Relaxed structures from a DFT study of interstitial C in HfZrO4 (P21)

They can include metastable forms and reference structures, such as a clean host or a free molecule. Learned potentials proposed many of the starting structures, and made any amorphous part.

A periodic cell (CHf16O64Zr16, charge +2), relaxed in DD-RSH-CAM:
97
Lattice="-0.0046 0 10.5321 10.0993 0 5.2652 -0.0023 10.1551 5.266" pbc="T T T"
O 2.153 0.746 1.848
Zr 1.15 2.566 2.503
Zr 3.83 0.011 2.788
O 2.866 3.243 3.327
O 5.195 1.261 3.837
O 0.157 1.272 3.851
O 0.204 6.386 3.867
O 0.188 3.825 4.091
O 2.823 0.744 4.524
O 7.867 0.791 4.527
O 2.999 5.678 4.561
Hf 3.863 2.538 5.085
Hf 1.158 0.016 5.434
Hf 6.215 0.012 5.416
Hf 1.228 5.09 5.458
O 2.244 7.747 5.827
O 2.196 3.275 5.978
O 7.249 3.252 6.027
O 4.841 1.264 6.476
O 9.786 1.377 6.529
O 4.97 6.244 6.511
O 4.889 3.765 6.719
O 2.172 0.747 7.179
O 7.184 0.708 7.196
O 7.282 5.81 7.192
O 2.15 5.727 7.253
Zr 1.195 2.587 7.716
Zr 6.244 2.529 7.776
Zr 1.11 7.579 7.83
Zr 6.243 7.599 7.778
Zr 3.895 0.106 8.016
Zr 8.905 0.014 8.051
Zr 3.859 5.038 8.09
Zr 8.914 5.078 8.107
O 2.858 3.298 8.634
O 7.909 3.301 8.643
O 2.813 8.361 8.577
O 7.89 8.375 8.602
O 5.202 1.273 9.112
O 0.096 1.366 9.081
O 5.204 6.347 9.116
O 0.135 6.362 9.125
O 0.164 3.851 9.33
O 0.157 8.889 9.342
O 5.193 8.887 9.328
O 5.221 3.806 9.358
O 2.797 0.867 9.734
O 7.874 0.749 9.802
O 2.828 5.853 9.834
O 7.897 5.87 9.818
Hf 3.851 2.548 10.379
Hf 8.915 2.541 10.377
Hf 3.857 7.606 10.36
Hf 8.923 7.637 10.363
Hf 1.037 0.315 10.624
Hf 1.175 5.062 10.707
Hf 6.238 5.072 10.704
O 7.261 8.409 11.237
O 2.173 3.297 11.261
O 7.258 3.299 11.272
O 2.21 8.395 11.355
O 4.841 1.244 11.72
O 9.915 1.285 11.736
O 4.876 6.358 11.721
O 9.924 6.385 11.741
O 10.061 8.943 11.921
O 4.884 3.792 11.962
O 9.935 3.832 11.952
O 4.827 8.885 11.962
O 7.188 0.722 12.417
O 7.246 5.85 12.423
O 2.183 5.868 12.469
Zr 1.025 7.596 12.891
Zr 6.252 7.639 12.932
Zr 6.213 2.528 13.002
Zr 8.861 0.036 13.303
Zr 3.847 5.027 13.306
Zr 8.901 5.085 13.302
O 7.87 3.318 13.894
O 7.925 8.345 13.855
O 5.317 6.303 14.34
O 2.654 8.364 14.326
O 5.186 8.873 14.525
O 0.082 8.964 14.541
O 5.23 3.783 14.604
O 7.923 5.788 15.096
C 2.073 8.646 15.471
Hf 8.884 2.602 15.605
Hf 4.217 7.386 15.634
Hf 8.853 7.621 15.608
Hf 6.304 4.969 15.985
Hf 6.201 10.141 15.951
O 7.152 8.321 16.473
O 9.919 6.39 17
O 9.93 3.871 17.242
O 4.81 8.822 17.195
O 9.837 8.902 17.167

A periodic cell (CHf16O64Zr16, charge +1, net moment 1 μB), relaxed in DD-RSH-CAM:
97
Lattice="-0.0046 0 10.5321 10.0993 0 5.2652 -0.0023 10.1551 5.266" pbc="T T T"
O 2.158 0.761 1.845
Zr 1.162 2.569 2.495
Zr 3.832 0.011 2.771
O 2.887 3.216 3.307
O 0.161 1.283 3.843
O 5.195 1.261 3.825
O 0.181 6.395 3.864
O 0.194 3.843 4.09
O 2.828 0.735 4.521
O 7.862 0.799 4.53
O 3.032 5.592 4.571
Hf 3.86 2.542 5.08
Hf 1.161 0.015 5.429
Hf 6.214 0.011 5.42
Hf 1.236 5.134 5.462
O 2.087 7.523 5.754
O 2.188 3.263 5.967
O 7.248 3.273 6.015
O 4.845 1.263 6.471
O 9.813 1.362 6.509
O 4.942 6.259 6.523
O 4.889 3.773 6.711
O 2.173 0.735 7.172
O 7.199 0.724 7.191
O 7.27 5.813 7.191
O 2.113 5.664 7.296
Zr 1.205 2.588 7.713
Zr 6.246 2.534 7.761
Zr 1.119 7.564 7.789
Zr 6.242 7.601 7.778
Zr 3.885 0.086 8.044
Zr 8.913 0.013 8.054
Zr 3.864 5.05 8.092
Zr 8.914 5.084 8.102
O 2.819 8.352 8.544
O 2.871 3.306 8.627
O 7.914 3.301 8.637
O 7.879 8.381 8.612
O 5.204 1.279 9.103
O 0.102 1.364 9.084
O 0.137 6.368 9.124
O 5.207 6.355 9.127
O 0.166 3.852 9.336
O 0.158 8.892 9.337
O 5.185 8.893 9.346
O 5.226 3.814 9.351
O 2.781 0.919 9.698
O 7.881 0.755 9.803
O 2.831 5.859 9.841
O 7.89 5.876 9.816
Hf 3.857 2.558 10.372
Hf 8.93 2.555 10.375
Hf 3.852 7.613 10.366
Hf 8.935 7.654 10.368
Hf 1.079 0.267 10.61
Hf 1.171 5.081 10.712
Hf 6.239 5.083 10.707
O 7.263 8.412 11.249
O 2.184 3.321 11.258
O 7.265 3.306 11.263
O 2.201 8.392 11.334
O 4.842 1.246 11.708
O 9.918 1.287 11.729
O 4.87 6.362 11.723
O 9.861 6.364 11.767
O 10.057 8.938 11.926
O 4.892 3.797 11.958
O 9.938 3.828 11.954
O 4.829 8.887 11.976
O 7.192 0.73 12.421
O 7.221 5.838 12.441
O 2.176 5.864 12.48
Zr 1.041 7.616 12.927
Zr 6.219 2.53 12.999
Zr 6.237 7.636 12.959
Zr 8.873 0.037 13.311
Zr 3.85 5.036 13.309
Zr 8.899 5.084 13.306
O 7.882 3.304 13.882
O 7.916 8.356 13.861
O 2.625 8.325 14.236
O 5.286 6.335 14.357
O 5.245 3.784 14.597
O 5.182 8.889 14.552
O 0.069 8.991 14.55
O 7.909 5.803 15.091
Hf 8.886 2.6 15.609
Hf 8.867 7.624 15.613
C 2.244 8.637 15.554
Hf 4.132 7.423 15.662
Hf 6.279 4.999 15.98
Hf 6.208 10.141 15.954
O 7.177 8.333 16.482
O 9.91 6.385 17.004
O 9.931 3.863 17.238
O 4.844 8.826 17.228
O 9.851 8.905 17.179

A periodic cell (CHf16O64Zr16), relaxed in DD-RSH-CAM:
97
Lattice="-0.0046 0 10.5321 10.0993 0 5.2652 -0.0023 10.1551 5.266" pbc="T T T"
O 2.028 0.409 1.898
Zr 1.119 2.369 2.36
Zr 3.845 0.089 2.805
C 3.211 2.444 3.005
O 2.659 3.532 3.376
O 0.149 1.244 3.836
O 0.193 6.327 3.81
O 5.417 1.232 3.964
O 0.132 3.807 4.102
O 7.98 0.702 4.563
O 2.85 0.82 4.559
Hf 4.01 2.51 5.187
Hf 1.214 5.061 5.416
O 2.158 8.261 5.914
O 2.27 3.295 5.962
O 7.256 3.265 5.978
O 9.903 1.241 6.415
O 4.905 1.26 6.512
O 4.898 6.352 6.455
O 4.936 3.81 6.729
O 2.207 0.739 7.168
O 7.254 0.722 7.188
O 2.205 5.808 7.176
O 7.268 5.826 7.181
Zr 1.211 2.53 7.717
Zr 1.205 7.628 7.709
Zr 6.225 7.633 7.735
Zr 6.266 2.526 7.77
Zr 3.872 5.08 8.063
Zr 8.951 5.052 8.056
O 2.884 3.272 8.608
O 7.917 3.276 8.621
O 2.867 8.374 8.61
O 7.901 8.359 8.611
O 0.189 1.265 9.066
O 5.223 1.283 9.124
O 0.18 6.348 9.08
O 5.226 6.355 9.098
O 0.186 3.809 9.311
O 0.181 8.878 9.33
O 5.204 8.903 9.324
O 5.233 3.819 9.361
O 2.861 0.734 9.823
O 7.887 0.755 9.802
O 2.86 5.824 9.804
O 7.905 5.814 9.802
Hf 3.875 2.536 10.347
Hf 3.867 7.627 10.33
Hf 8.936 7.584 10.343
Hf 8.911 2.534 10.378
Hf 1.191 5.053 10.69
Hf 6.256 5.074 10.699
Hf 1.171 10.146 10.698
Hf 6.274 10.134 10.695
O 2.177 3.238 11.214
O 7.269 8.329 11.234
O 2.222 8.396 11.24
O 7.237 3.299 11.267
O 4.875 1.275 11.744
O 9.939 1.265 11.709
O 9.939 6.317 11.703
O 4.899 6.38 11.727
O 9.894 8.844 11.923
O 4.832 3.834 11.994
O 9.961 3.792 11.961
O 4.904 8.896 11.957
O 7.242 0.762 12.446
O 7.247 5.821 12.449
O 2.243 5.854 12.409
Zr 6.189 2.545 13.037
Zr 1.201 7.612 12.983
Zr 6.275 7.655 12.982
Zr 8.937 5.072 13.309
Zr 3.959 5.258 13.306
Zr 8.92 10.12 13.322
Zr 3.877 10.151 13.334
O 7.894 3.277 13.88
O 2.885 8.358 13.867
O 7.93 8.352 13.891
O 5.272 6.416 14.376
O 5.195 3.871 14.614
O 0.169 8.848 14.551
O 5.236 8.916 14.6
O 7.923 5.817 15.08
O 2.881 5.862 15.052
Hf 8.917 2.535 15.59
Hf 3.885 7.632 15.645
Hf 8.936 7.598 15.63
Hf 1.172 10.083 15.907
Hf 6.272 5.077 15.992
Hf 6.239 10.152 15.978
O 7.258 8.371 16.515
O 9.962 6.347 16.978
O 9.914 3.805 17.176
O 4.858 8.912 17.23
O 9.94 8.884 17.207
Zr 8.906 10.154 18.583

A periodic cell (CHf16O64Zr16, charge -1, net moment 1 μB), relaxed in DD-RSH-CAM:
97
Lattice="-0.0046 0 10.5321 10.0993 0 5.2652 -0.0023 10.1551 5.266" pbc="T T T"
O 2.34 1.061 1.891
Zr 1.121 2.724 2.487
O 2.827 3.34 3.387
O 0.193 1.363 3.85
O 0.16 6.389 3.824
O 5.238 1.288 3.873
O 0.159 3.88 4.07
O 7.903 0.755 4.542
O 2.865 5.822 4.545
O 2.904 0.743 4.621
Hf 3.882 2.538 5.104
Hf 1.187 0.019 5.409
Hf 6.236 0.01 5.446
Hf 1.202 5.106 5.463
O 2.121 8.226 5.845
O 2.2 3.291 5.988
O 7.247 3.296 5.979
O 4.886 1.286 6.481
O 9.943 1.34 6.461
O 4.879 6.348 6.456
O 4.893 3.817 6.72
O 2.165 0.734 7.194
O 7.269 0.742 7.172
O 2.185 5.8 7.199
O 7.232 5.845 7.167
C 1.755 10.054 7.61
Zr 1.185 2.55 7.732
Zr 6.242 2.529 7.749
Zr 6.213 7.62 7.729
Zr 1.236 7.733 7.688
Zr 9.013 0.026 8.024
Zr 3.852 0.005 8.063
Zr 3.859 5.091 8.086
Zr 8.89 5.135 8.069
Zr 3.852 10.014 8.134
O 2.863 3.254 8.62
O 7.913 3.307 8.609
O 3.043 8.021 8.591
O 7.901 8.359 8.594
O 0.137 1.302 9.084
O 5.202 1.267 9.093
O 5.27 6.319 9.126
O 0.195 6.4 9.092
O 0.168 3.842 9.333
O 0.129 8.914 9.343
O 5.213 3.789 9.367
O 5.235 8.885 9.351
O 2.826 0.712 9.846
O 7.907 0.783 9.79
O 7.899 5.802 9.82
O 2.906 5.735 9.876
Hf 8.891 7.618 10.346
Hf 3.844 2.521 10.388
Hf 8.913 2.557 10.361
Hf 3.89 7.564 10.398
Hf 6.24 0.013 10.676
Hf 1.17 5.119 10.682
Hf 6.23 5.055 10.713
O 7.17 8.323 11.206
O 2.191 8.365 11.195
O 7.25 3.29 11.256
O 2.184 3.355 11.264
O 4.927 1.283 11.691
O 9.925 1.293 11.711
O 9.944 6.367 11.727
O 4.885 6.325 11.754
O 9.719 8.852 11.822
O 4.871 3.797 11.987
O 9.933 3.826 11.959
O 4.867 8.897 11.968
O 7.246 0.744 12.435
O 7.257 5.833 12.445
O 2.172 5.846 12.452
Zr 6.215 2.517 13.01
Zr 1.175 7.646 12.985
Zr 6.251 7.637 12.994
Zr 8.914 0.015 13.306
Zr 3.857 5.087 13.332
Zr 8.942 5.119 13.317
O 2.877 8.347 13.841
O 7.901 3.3 13.874
O 7.903 8.383 13.872
O 5.223 6.359 14.37
O 5.208 3.828 14.612
O 0.159 8.915 14.552
O 5.223 8.899 14.592
O 7.901 5.839 15.074
Hf 8.901 2.552 15.599
Hf 3.885 7.6 15.601
Hf 8.902 7.629 15.612
Hf 6.228 5.072 15.965
Hf 1.111 10.099 15.964
O 7.243 8.382 16.514
O 9.918 6.399 16.987
O 9.891 3.89 17.21
O 4.855 8.875 17.196
O 9.932 8.92 17.205

A periodic cell (CHf16O64Zr16, charge -2), relaxed in DD-RSH-CAM:
97
Lattice="-0.0046 0 10.5321 10.0993 0 5.2652 -0.0023 10.1551 5.266" pbc="T T T"
O 2.12 0.558 2.06
Zr 1.155 2.51 2.436
O 2.849 3.055 3.473
O 0.172 6.398 3.821
O 0.172 1.299 3.896
O 5.261 1.264 3.896
O 0.175 3.856 4.061
O 2.913 0.697 4.646
O 7.903 0.788 4.567
Hf 3.899 2.523 5.167
Hf 1.199 5.093 5.422
Hf 1.183 0.048 5.462
O 2.199 8.326 5.949
O 2.213 3.311 6.02
O 7.239 3.278 5.975
O 4.896 1.262 6.516
O 9.843 1.252 6.535
O 4.853 6.346 6.461
O 4.891 3.819 6.712
O 2.203 5.831 7.143
O 7.234 0.745 7.218
O 2.186 0.78 7.235
O 7.216 5.823 7.177
Zr 6.254 2.561 7.747
Zr 1.234 7.65 7.721
Zr 6.233 7.62 7.75
Zr 1.197 2.589 7.774
Zr 3.883 0.002 8.086
Zr 8.917 0.006 8.094
Zr 3.867 5.092 8.083
Zr 8.909 5.119 8.059
Zr 3.883 10.153 8.123
O 2.899 3.275 8.626
O 7.918 3.302 8.632
O 2.892 8.373 8.619
O 7.917 8.386 8.623
O 0.107 6.442 9.046
O 0.179 1.321 9.147
O 5.272 1.286 9.137
O 5.21 6.358 9.087
O 5.24 3.837 9.346
O 0.205 3.896 9.337
O 0.162 8.931 9.368
O 5.234 8.886 9.38
O 2.77 5.991 9.702
O 2.961 0.603 9.842
O 7.905 5.866 9.805
O 7.907 0.756 9.851
Hf 3.887 2.507 10.396
Hf 8.949 2.556 10.376
Hf 3.853 7.623 10.393
Hf 8.938 7.645 10.378
Hf 6.21 0 10.725
Hf 6.26 5.069 10.708
Hf 1.136 5.279 10.698
Hf 6.257 10.151 10.737
Hf 1.229 0.047 10.758
O 1.894 2.48 11.017
O 2.191 8.461 11.245
O 7.327 3.304 11.278
O 7.283 8.396 11.259
C 2.405 3.749 11.476
O 4.903 6.328 11.665
O 9.945 6.369 11.7
O 4.858 1.268 11.788
O 9.927 1.331 11.777
O 5.075 3.789 12.006
O 9.956 3.848 11.968
O 4.892 8.869 11.993
O 9.951 8.894 11.987
O 7.276 5.848 12.436
O 2.217 6.097 12.35
O 7.244 0.743 12.465
Zr 6.198 7.567 13.025
Zr 1.173 7.71 13.015
Zr 6.289 2.529 13.071
Zr 3.586 4.742 13.08
Zr 8.933 5.111 13.32
Zr 8.926 0.045 13.372
O 7.947 3.308 13.914
O 2.867 8.37 13.876
O 7.879 8.375 13.891
O 5.288 6.373 14.418
O 5.186 3.793 14.612
O 5.213 8.896 14.625
O 0.173 8.955 14.648
O 2.832 5.761 14.976
O 7.91 5.834 15.093
Hf 3.863 7.546 15.561
Hf 8.88 7.66 15.614
Hf 8.966 2.592 15.665
Hf 6.191 5.087 15.927
O 7.238 8.382 16.526
O 9.852 6.444 17.031
O 9.86 3.851 17.193
O 9.922 8.966 17.248
O 4.9 8.894 17.267

A periodic cell (CHf16O64Zr16, charge +2), relaxed in DD-RSH-CAM:
97
Lattice="-0.0046 0 10.5321 10.0993 0 5.2652 -0.0023 10.1551 5.266" pbc="T T T"
Zr 1.144 2.649 2.518
O 2.873 3.281 3.351
O 0.216 1.272 3.837
O 0.157 6.305 3.813
O 5.304 1.286 3.895
O 0.204 3.804 4.056
O 2.837 0.781 4.436
O 7.992 0.708 4.59
O 2.852 5.815 4.552
Hf 3.891 2.557 5.103
Hf 1.183 5.077 5.445
Hf 6.29 0.004 5.453
O 2.222 3.283 6.008
O 7.274 3.289 5.992
O 2.047 8.216 5.968
O 4.859 6.365 6.438
O 4.884 1.267 6.457
O 9.959 1.255 6.536
O 4.891 3.812 6.681
O 2.231 0.742 7.22
O 7.221 0.727 7.209
O 2.177 5.784 7.204
O 7.236 5.838 7.153
Zr 1.22 2.548 7.748
Zr 6.239 2.55 7.74
Zr 6.231 7.615 7.689
Zr 1.194 7.57 7.756
Zr 3.895 5.107 8.019
Zr 8.9 5.069 8.024
Zr 8.893 0.02 8.131
Zr 4.023 10.127 8.172
O 7.957 3.245 8.6
O 7.862 8.349 8.605
O 2.858 8.405 8.595
O 2.898 3.286 8.688
O 0.231 1.204 9.139
O 5.079 1.335 9.141
O 0.159 6.334 9.102
O 5.209 6.406 9.088
O 0.202 3.783 9.341
O 5.363 3.923 9.266
O 0.165 8.895 9.345
O 5.226 8.925 9.33
O 7.882 0.794 9.826
O 2.871 5.837 9.802
O 7.9 5.792 9.77
O 2.795 0.131 9.97
Hf 8.835 7.507 10.347
Hf 8.93 2.554 10.382
Hf 4.009 2.86 10.444
Hf 3.869 7.607 10.357
Hf 6.212 0.024 10.698
Hf 1.187 5.083 10.681
Hf 6.269 5.151 10.726
Hf 1.187 10.146 10.701
C 2.961 1.026 10.859
O 7.219 8.331 11.234
O 2.215 8.391 11.23
O 7.277 3.333 11.271
O 2.245 3.403 11.331
O 9.95 1.271 11.735
O 9.912 6.32 11.726
O 4.876 6.388 11.734
O 4.95 1.35 11.789
O 4.906 8.903 11.942
O 2.381 0.743 12.004
O 9.952 3.8 11.962
O 4.951 3.912 11.981
O 9.822 8.842 11.989
O 2.184 5.835 12.427
O 7.273 5.855 12.442
O 7.256 0.756 12.46
Zr 6.277 2.569 13.022
Zr 1.181 7.579 12.974
Zr 6.242 7.623 13.023
Zr 3.931 10.117 13.241
Zr 8.929 5.067 13.33
Zr 3.847 5.123 13.35
O 2.89 8.263 13.81
O 7.95 3.259 13.91
O 7.894 8.388 13.909
O 5.206 6.37 14.376
O 5.228 3.823 14.591
O 0.069 8.779 14.551
O 5.219 8.922 14.584
O 7.883 5.839 15.059
Hf 8.941 2.528 15.641
Hf 3.816 7.632 15.605
Hf 8.904 7.612 15.629
Hf 6.225 5.08 15.953
Hf 0.812 9.916 15.958
O 7.243 8.412 16.51
O 9.921 6.342 16.972
O 9.937 3.813 17.217
O 4.839 8.923 17.197
O 9.938 8.888 17.212
Zr 8.899 10.136 18.553

A periodic cell (CHf16O64Zr16, charge +3, atomic moments summing to 0.7 μB), relaxed in r2SCAN:
97
Lattice="-0.0046 0 10.5321 10.0993 0 5.2652 -0.0023 10.1551 5.266" pbc="T T T"
O 2.167 0.729 1.941
Zr 1.177 2.603 2.531
Zr 3.899 0.027 2.821
O 2.902 3.28 3.358
O 0.117 6.346 3.787
O 0.195 1.275 3.884
O 5.255 1.29 3.883
O 0.207 3.819 4.077
O 2.865 0.749 4.565
O 7.914 0.741 4.557
O 2.917 5.849 4.556
Hf 3.891 2.56 5.101
Hf 1.175 0.012 5.423
Hf 6.227 0.033 5.436
Hf 1.222 5.084 5.417
O 2.232 8.374 5.678
O 2.224 3.314 5.982
O 7.268 3.282 5.995
O 4.852 1.294 6.485
O 9.843 1.365 6.535
O 4.972 6.317 6.499
O 4.888 3.81 6.668
O 2.217 5.874 7.131
O 2.164 0.716 7.177
O 7.192 0.693 7.197
O 7.271 5.824 7.178
Zr 1.193 2.551 7.719
Zr 6.239 2.552 7.753
Zr 1.134 7.601 7.781
Zr 6.31 7.633 7.764
Zr 3.899 0.1 8.034
Zr 8.913 5.04 8.044
Zr 8.915 0.02 8.075
Zr 3.87 5.079 8.056
O 2.885 8.341 8.526
O 7.953 3.244 8.627
O 2.88 3.275 8.621
O 8.091 8.366 8.616
O 5.236 1.288 9.144
O 0.172 6.334 9.062
O 5.236 6.359 9.114
O 0.166 1.257 9.156
O 0.18 3.791 9.295
O 5.248 3.815 9.324
O 0.193 8.881 9.332
O 5.277 8.896 9.315
O 7.899 0.743 9.837
O 2.844 0.757 9.81
O 2.844 5.835 9.799
O 7.858 5.847 9.824
Hf 3.895 7.618 10.316
Hf 3.878 2.544 10.364
Hf 8.927 2.55 10.377
Hf 8.861 7.535 10.377
Hf 1.199 4.997 10.625
Hf 6.216 0.014 10.683
Hf 6.19 5.077 10.699
Hf 1.131 0.277 10.801
O 2.154 3.19 11.212
O 7.252 3.304 11.246
O 2.215 8.345 11.219
O 7.24 8.37 11.206
O 4.852 1.266 11.74
O 9.906 1.279 11.742
O 4.838 6.368 11.727
O 9.949 6.366 11.69
O 4.843 3.815 11.92
O 9.938 3.823 11.918
O 4.824 8.9 11.933
O 10.012 8.956 11.891
O 7.195 0.726 12.439
O 2.16 5.72 12.4
O 7.214 5.826 12.417
Zr 1.091 7.461 12.745
Zr 6.239 7.651 12.949
Zr 6.206 2.575 12.993
Zr 8.862 0.077 13.265
Zr 3.887 5.083 13.335
Zr 8.892 5.068 13.284
O 7.95 8.325 13.838
O 7.921 3.251 13.873
O 2.753 8.346 13.997
O 5.294 6.363 14.394
O 5.255 3.829 14.585
O 0.583 8.841 14.647
O 5.225 8.9 14.557
C 1.772 8.216 14.943
O 7.918 5.801 15.071
Hf 8.9 2.566 15.606
Hf 8.879 7.622 15.577
Hf 4.162 7.515 15.68
Hf 6.292 5.032 15.967
O 7.227 8.358 16.488
O 9.917 6.318 16.873
O 9.933 3.836 17.193
O 4.868 8.863 17.197
O 9.89 8.884 17.181

A periodic cell (CHf16O64Zr16, charge +1, atomic moments summing to 0.7 μB), relaxed in r2SCAN:
97
Lattice="-0.0046 0 10.5321 10.0993 0 5.2652 -0.0023 10.1551 5.266" pbc="T T T"
O 2.147 0.76 1.96
Zr 1.042 2.572 2.397
O 2.658 3.235 3.698
O 0.119 6.457 3.84
O 0.205 1.329 3.895
O 5.312 1.262 3.856
O 0.1 3.924 4.009
O 3.038 0.491 4.591
O 7.923 0.708 4.584
C 2.244 3.553 5.044
Hf 4.142 2.361 5.131
Hf 1.084 5.342 5.353
Hf 1.23 0.074 5.459
O 2.076 2.424 5.769
O 7.167 3.236 5.923
O 2.18 8.389 5.967
O 4.819 6.332 6.448
O 4.917 1.192 6.535
O 9.886 1.317 6.486
O 4.833 3.76 6.666
O 2.126 5.804 7.128
O 7.232 0.697 7.206
O 7.152 5.763 7.17
O 2.072 0.545 7.313
Zr 6.219 7.621 7.728
Zr 1.116 2.501 7.803
Zr 6.241 2.54 7.78
Zr 1.157 7.66 7.755
Zr 3.832 5.106 8.043
Zr 8.879 5.142 8.049
Zr 3.859 10.125 8.037
Zr 8.921 0.026 8.104
O 2.858 3.237 8.541
O 7.927 3.264 8.596
O 2.923 8.258 8.555
O 7.926 8.341 8.594
O 5.211 6.346 9.124
O 0.175 6.368 9.137
O 0.154 1.298 9.164
O 5.225 1.285 9.159
O 0.183 3.826 9.332
O 5.214 3.821 9.336
O 0.222 8.935 9.341
O 5.274 8.872 9.316
O 7.901 0.786 9.841
O 2.833 5.799 9.814
O 7.866 5.862 9.82
O 2.839 0.768 9.861
Hf 3.868 7.639 10.344
Hf 8.905 7.692 10.344
Hf 3.86 2.551 10.362
Hf 8.946 2.593 10.369
Hf 1.163 0.021 10.716
Hf 6.232 0.018 10.706
Hf 1.148 5.115 10.699
Hf 6.201 5.106 10.691
Hf 6.272 10.087 10.718
O 7.256 3.322 11.223
O 2.177 8.325 11.205
O 2.19 3.297 11.305
O 7.235 8.334 11.251
O 4.845 1.293 11.733
O 4.816 6.354 11.744
O 9.839 1.302 11.777
O 9.791 6.442 11.779
O 4.805 3.813 11.945
O 10.048 3.862 11.898
O 4.865 8.86 11.942
O 9.913 8.947 11.936
O 7.183 0.724 12.454
O 2.125 5.782 12.456
O 7.16 5.762 12.473
Zr 6.234 2.575 12.954
Zr 6.237 7.627 13.022
Zr 1.196 7.693 12.976
Zr 8.902 0.022 13.307
Zr 8.914 5.105 13.318
Zr 3.871 5.172 13.317
Zr 3.863 10.143 13.358
O 7.957 3.238 13.843
O 2.91 8.346 13.873
O 7.952 8.342 13.882
O 5.22 6.362 14.402
O 5.202 3.817 14.541
O 0.191 8.942 14.589
O 5.252 8.903 14.601
O 2.789 5.987 14.996
O 7.885 5.814 15.092
Hf 8.871 2.56 15.614
Hf 3.866 7.652 15.632
Hf 8.937 7.652 15.633
Hf 6.198 5.077 15.952
O 7.253 8.366 16.5
O 9.886 6.382 17.004
O 9.825 3.845 17.145
O 4.874 8.883 17.189
O 9.915 8.921 17.178

A periodic cell (CHf16O64Zr16, charge -1, atomic moments summing to 0.7 μB), relaxed in r2SCAN:
97
Lattice="-0.0046 0 10.5321 10.0993 0 5.2652 -0.0023 10.1551 5.266" pbc="T T T"
O 1.963 0.373 1.969
Zr 1.186 2.413 2.406
Zr 3.812 0.134 2.838
O 2.748 3.589 3.365
O 0.189 6.34 3.843
O 0.205 1.267 3.905
O 5.448 1.258 4.006
O 0.153 3.817 4.084
O 7.985 0.69 4.616
O 2.862 5.886 4.562
O 2.926 0.615 4.704
Hf 3.942 2.5 5.098
Hf 1.19 5.072 5.409
Hf 1.15 0 5.464
Hf 6.251 0.013 5.457
O 2.213 3.236 5.93
O 2.135 8.271 5.902
O 7.237 3.281 5.966
O 4.857 1.308 6.522
O 9.883 1.277 6.461
O 4.846 6.391 6.476
O 4.887 3.852 6.68
O 2.126 0.691 7.237
O 7.207 0.702 7.219
O 2.145 5.758 7.188
O 7.204 5.802 7.202
Zr 1.187 2.558 7.729
Zr 1.18 7.648 7.71
Zr 6.196 7.675 7.74
Zr 6.22 2.572 7.752
Zr 3.869 0.046 8.083
Zr 8.939 0.018 8.071
Zr 3.863 5.106 8.069
Zr 8.928 5.067 8.051
O 2.913 3.236 8.594
O 7.936 3.24 8.613
O 2.892 8.304 8.588
O 7.926 8.328 8.604
O 0.192 1.29 9.128
O 0.17 6.363 9.11
O 5.231 6.379 9.135
O 5.225 1.312 9.15
O 0.184 3.829 9.305
O 5.244 3.841 9.343
O 0.19 8.892 9.332
O 5.224 8.924 9.319
O 7.911 0.755 9.838
O 2.852 5.822 9.832
O 7.903 5.81 9.833
O 2.854 0.735 9.896
Hf 8.921 7.604 10.346
Hf 3.857 7.668 10.333
Hf 3.862 2.575 10.389
Hf 8.911 2.567 10.384
Hf 6.236 0.026 10.71
Hf 1.158 5.091 10.696
Hf 6.221 5.114 10.705
O 2.135 3.277 11.162
O 7.234 8.326 11.216
O 2.173 8.352 11.227
O 7.225 3.311 11.254
O 4.903 1.301 11.711
O 9.89 1.289 11.747
O 9.904 6.333 11.706
O 4.865 6.433 11.732
O 9.924 3.814 11.935
O 4.816 3.906 11.919
O 4.863 8.941 11.935
O 9.852 8.865 11.904
O 2.179 5.846 12.424
O 7.202 0.725 12.472
O 7.189 5.81 12.473
Zr 6.117 2.58 13.037
Zr 1.183 7.64 12.99
Zr 6.246 7.69 12.99
Zr 8.895 0.031 13.338
Zr 8.903 5.081 13.318
Zr 3.925 5.288 13.324
C 3.307 2.414 13.447
O 7.907 3.243 13.882
O 2.914 8.336 13.858
O 7.946 8.347 13.883
O 5.274 6.443 14.43
O 5.216 3.895 14.591
O 0.183 8.871 14.568
O 5.249 8.948 14.591
O 7.908 5.818 15.108
Hf 8.915 2.563 15.615
Hf 8.921 7.621 15.629
Hf 3.881 7.68 15.649
Hf 1.133 10.118 15.935
Hf 6.225 5.107 15.994
O 7.229 8.361 16.495
O 9.904 6.369 16.996
O 9.891 3.832 17.161
O 4.822 8.95 17.203
O 9.898 8.902 17.194
